Relaxed surfaces of ScGaS3 (P61)

Miller indices refer to the conventional cell with roughly a = 6.7 Å, c = 17.6 Å. A slab's termination, or an adsorbate's site, needn't be the most stable one. Unless it was free, the lattice is the bulk crystal's, which may come from another functional.

A (10-10) slab (12 Ga, 36 S and 12 Sc atoms), relaxed in r2SCAN:
60
Lattice="6.8558 0 0 0 17.5664 0 0 0 25.1272" pbc="T T F"
S 4.506 5.564 7.122
S 5.001 12.404 7.274
S 2.238 8.631 7.479
S 5.26 17.282 7.66
S 2.537 2.263 7.782
Sc 4.729 14.699 7.808
S 2.408 15.352 7.862
Ga 2.755 6.604 7.97
Ga 4.243 3.627 8.09
Sc 2.965 17.426 8.78
S 1.483 5.427 9.381
S 5.806 9.183 9.394
Ga 1.24 9.328 9.391
S 1.43 11.632 9.382
Sc 5.71 11.784 9.451
Ga 5.941 0.533 9.594
S 5.648 2.882 9.639
Sc 1.307 2.928 9.88
S 5.881 14.323 9.989
S 1.119 0.466 10.444
S 4.374 17.499 11.195
S 2.174 8.437 11.273
Ga 2.289 12.266 11.388
S 2.355 14.58 11.369
S 4.912 6.345 11.506
Sc 4.623 8.921 11.534
Ga 4.533 15.169 11.533
Sc 2.451 5.92 11.64
S 4.36 11.434 11.674
S 2.573 3.355 11.959
S 0.855 12.138 13.168
S 5.924 2.65 13.453
Sc 0.977 14.703 13.487
Sc 5.66 0.137 13.594
Ga 5.751 6.386 13.595
S 5.372 15.128 13.621
Ga 1.139 3.483 13.74
S 1.073 5.797 13.758
S 5.909 8.716 13.932
S 1.254 17.22 13.854
S 2.309 9.249 14.683
S 4.402 5.54 15.138
Sc 2.12 11.711 15.247
Ga 4.342 9.317 15.533
S 4.635 11.666 15.489
S 4.478 0.4 15.733
Ga 2.188 0.545 15.737
S 1.998 2.848 15.745
Sc 4.574 3.001 15.676
S 1.945 14.211 15.746
Sc 0.463 8.642 16.347
Ga 6.041 12.41 17.037
Ga 0.673 15.387 17.157
Sc 5.554 5.916 17.319
S 1.02 6.569 17.265
S 0.891 11.047 17.345
S 5.024 8.499 17.467
S 1.19 17.414 17.648
S 5.282 3.621 17.853
S 5.777 14.347 18.005

A (10-11) slab (12 Ga, 36 S and 12 Sc atoms), relaxed in r2SCAN with the first 25 atoms held:
60
Lattice="6.8558 0 0 3.4279 18.5427 0 0 0 26.0048" pbc="T T F"
S 4.376 8.206 11.272
S 1.038 2.295 11.376
Ga 2.332 9.139 11.414
Ga 5.681 15.328 11.391
Ga 5.699 2.94 11.468
S 7.925 15.052 11.551
S 2.39 11.355 12
S 5.518 17.486 12.149
Sc 8.063 17.549 12.169
S 5.804 5.066 12.321
Ga 4.585 11.924 12.318
S 4.535 1.519 12.77
S 4.48 14.131 12.93
S 7.858 8.356 13.075
S 2.359 4.961 13.976
Sc 7.974 10.712 14.111
S 5.499 11.064 14.206
Ga 4.603 5.083 14.27
S 9.281 17.204 14.326
Sc 5.737 1.163 14.932
Sc 2.22 7.321 14.999
S 4.766 7.259 14.977
S 8.228 13.139 14.963
Sc 5.754 13.489 15.039
S 1.356 1.5 15.07
S 4.63 10.518 7.407
S 8.921 13.4 8.22
S 5.651 6.877 8.29
S 2.268 0.588 8.531
Sc 4.307 12.604 8.557
Ga 7.695 7.011 9.022
S 2.205 5.365 9.318
S 8.158 9.133 9.33
Sc 5.522 9.406 9.276
S 4.881 15.03 9.31
Sc 2.412 2.765 9.417
S 4.827 3.404 9.443
Sc 9.284 15.351 9.518
S 9.313 17.888 10.011
Sc 4.502 5.855 10.27
Ga 1.132 0.135 10.411
S 5.721 11.632 10.432
S 5.941 16.057 15.027
S 5.463 3.627 15.725
Sc 1.129 3.814 15.977
S 2.165 9.671 16.105
Ga 7.666 16.927 16.109
Sc 3.993 16.245 16.591
Ga 6.084 7.618 16.741
S 4.38 0.478 16.919
S 7.844 6.348 16.926
Ga 9.002 13.489 17.081
S 4.424 13.711 17.089
Ga 2.128 1.106 17.23
Ga 7.611 10.403 17.686
S 8.604 15.66 17.719
S 5.717 9.334 18.038
S 2.015 3.146 18.086
S 4.657 17.851 18.178
S 8.059 12.236 18.711

A (11-20) slab (18 Ga, 54 S and 18 Sc atoms), relaxed in r2SCAN with the first 30 atoms held:
90
Lattice="11.8745 0 0 0 17.5664 0 0 0 23.2866" pbc="T T F"
S 9.742 5.534 10.878
S 2.145 6.253 10.932
Sc 9.947 2.961 11.031
Sc 1.918 8.817 11.048
S 10.068 11.678 10.981
S 5.733 12.109 10.998
Ga 1.969 15.246 11.025
S 6.182 17.245 11.037
S 1.814 17.534 10.967
Ga 5.902 3.535 11.105
Ga 9.941 9.391 11.086
Sc 5.947 14.672 11.137
S 9.934 0.398 11.286
S 5.929 5.823 11.267
S 1.887 11.389 11.302
S 4.05 2.606 11.985
S 7.878 9.181 12.001
S 0.008 14.606 12.019
Sc 11.865 5.889 12.15
Sc 4.019 0.034 12.239
Ga 7.871 0.608 12.2
Ga 0.035 12.319 12.182
S 7.743 2.895 12.305
S 0.204 3.326 12.288
Ga 3.969 6.463 12.261
S 11.63 8.462 12.25
S 4.123 8.751 12.319
Sc 7.865 11.745 12.255
S 8.069 14.317 12.409
S 3.792 15.036 12.355
S 4.071 5.116 6.973
S 11.849 12.447 7.26
S 7.996 17.544 7.275
S 0.225 17.178 7.526
S 3.88 0.45 7.573
S 11.687 5.852 7.553
S 4.062 11.655 7.575
S 7.871 6.641 7.715
Sc 4.003 2.886 7.833
S 7.663 11.017 7.86
Sc 11.849 14.672 8.01
Ga 7.809 15.589 8.128
Ga 11.843 3.814 8.222
Ga 3.801 9.559 8.165
S 1.672 9.228 8.533
S 5.91 14.523 8.512
S 9.982 2.65 8.555
Sc 5.724 5.7 8.586
Sc 9.975 0.057 8.711
Ga 1.998 0.514 8.698
Ga 6.045 12.195 8.739
Ga 9.885 6.45 8.779
Sc 1.728 11.84 8.769
S 6.222 3.226 8.916
S 10.107 8.753 8.941
Sc 7.588 8.875 8.933
S 1.771 2.853 9.031
S 2.204 14.353 9
S 5.172 8.214 9.132
S 9.677 15.064 9.204
S 8.135 6.281 14.083
S 0.765 16.997 14.154
S 3.733 5.57 14.286
S 4.167 11.637 14.256
S 7.705 17.536 14.345
Sc 10.224 0.092 14.354
S 11.589 12.009 14.37
Sc 4.21 3.057 14.518
Ga 11.767 3.412 14.548
Ga 7.927 15.233 14.507
Sc 7.837 8.84 14.575
Ga 3.939 9.297 14.589
S 7.83 11.433 14.731
Sc 0.213 14.483 14.701
S 4.266 0.445 14.753
S 0.028 5.74 14.775
Ga 2.136 0.776 15.121
Ga 5.969 12.597 15.065
Ga 10.003 6.805 15.158
Sc 5.963 5.889 15.277
S 10.149 2.234 15.427
Sc 1.934 11.669 15.454
S 9.94 15.424 15.572
S 1.875 2.872 15.711
S 2.058 9.233 15.714
S 6.125 14.635 15.733
S 5.712 8.394 15.76
S 5.963 3.664 16.026
S 9.816 8.761 16.012
S 1.866 13.899 16.314

A (11-21) slab (24 Ga, 72 S and 24 Sc atoms), relaxed in r2SCAN with the first 51 atoms held:
120
Lattice="11.8745 0 0 5.9373 17.8978 0 0 0 29.0627" pbc="T T F"
Sc 5.928 4.698 11.94
S 4.131 10.604 11.902
S 11.67 11.023 12.001
Ga 9.906 5.24 12.16
S 7.825 10.259 12.161
S 13.815 7.958 12.424
S 5.693 7.204 12.531
Sc 11.884 13.513 12.628
Ga 7.906 14.098 12.628
S 10.061 7.474 12.654
S 12.119 16.057 13.022
S 7.751 16.354 13.01
Sc 13.802 10.425 13.165
Ga 5.973 11.003 13.203
S 15.871 16.715 13.405
S 5.945 13.279 13.482
Sc 9.947 1.382 13.646
Ga 5.902 1.932 13.828
S 14.007 12.921 13.808
S 9.73 13.637 13.893
S 9.742 3.937 13.988
S 2.145 4.632 14.179
Sc 9.957 16.175 14.271
Ga 13.808 16.746 14.343
S 5.929 4.146 14.426
S 4.05 0.851 14.514
Sc 13.793 7.126 14.784
S 7.743 1.074 14.884
S 12.079 1.499 14.949
Ga 9.941 7.682 14.931
Sc 11.865 4.042 15.304
S 10.068 9.948 15.267
S 5.733 10.367 15.366
Ga 3.969 4.584 15.524
S 13.762 9.603 15.525
S 7.878 7.301 15.789
S 11.63 6.548 15.896
S 4.123 6.818 16.019
Sc 5.947 12.856 15.993
Ga 13.843 13.441 15.993
S 6.182 15.401 16.387
S 13.689 15.697 16.374
Sc 7.865 9.769 16.53
Ga 11.91 10.346 16.568
S 11.883 12.622 16.846
S 9.934 16.059 16.769
Sc 4.01 0.726 17.01
Ga 11.839 1.275 17.192
S 8.069 12.264 17.173
S 15.667 12.981 17.258
S 3.805 3.28 17.353
S 13.535 6.299 7.861
S 11.878 2.791 8.182
S 5.807 12.107 8.394
S 9.877 11.262 8.573
Ga 9.53 9.122 8.724
S 13.447 10.485 8.726
Sc 11.58 5.049 8.78
Ga 3.442 5.938 9.056
S 7.423 8.685 9.051
S 10.898 7.522 9.182
S 3.954 8.073 9.378
S 13.842 17.088 9.395
Sc 13.269 8.315 9.642
Sc 5.799 14.161 9.575
S 6.092 16.692 9.615
Sc 7.538 11.239 9.785
Ga 11.887 11.587 9.821
Ga 13.671 15.012 9.84
S 9.801 17.388 9.804
S 4.457 4.237 9.859
S 11.758 13.885 10.004
Ga 11.818 2.481 10.4
Sc 3.916 1.737 10.509
S 8.045 13.625 10.454
S 8.083 5.3 10.79
S 15.516 14.255 10.793
Sc 15.81 16.929 10.904
Ga 7.869 17.311 10.922
S 9.908 1.577 11.137
S 11.933 4.742 11.143
Sc 7.851 7.823 11.45
S 1.705 1.668 11.598
S 6.108 2.148 11.585
Ga 4.08 8.388 11.644
S 11.97 3.528 17.699
Sc 15.945 15.575 17.676
Ga 7.842 16.11 17.706
S 9.899 0.273 17.764
S 8.199 3.73 17.886
S 1.806 0.422 18.248
Sc 7.997 6.377 18.186
S 6.082 0.778 18.354
Ga 3.986 7.01 18.388
S 4.182 9.353 18.453
S 11.633 9.68 18.662
Sc 5.887 3.425 18.785
S 7.852 8.966 18.87
Ga 10.261 4.235 19.151
S 5.765 5.917 19.238
S 10.078 6.404 19.354
S 13.949 6.712 19.407
Ga 6.029 10.072 19.438
Ga 7.982 12.756 19.433
Sc 12.094 12.081 19.484
Sc 8.581 1.649 19.578
S 12.482 14.685 19.574
Sc 13.84 9.149 19.679
S 7.799 15.049 19.693
S 16.196 15.135 20.038
Sc 10.204 15.111 20.419
Ga 14.2 15.787 20.432
S 6.142 11.953 20.469
Ga 5.843 0.55 20.719
S 9.917 12.58 20.658
S 10.302 2.738 20.756
S 13.758 11.189 20.924
S 6.425 2.713 21.043
S 13.896 17.733 21.379
S 10.137 17.237 21.514
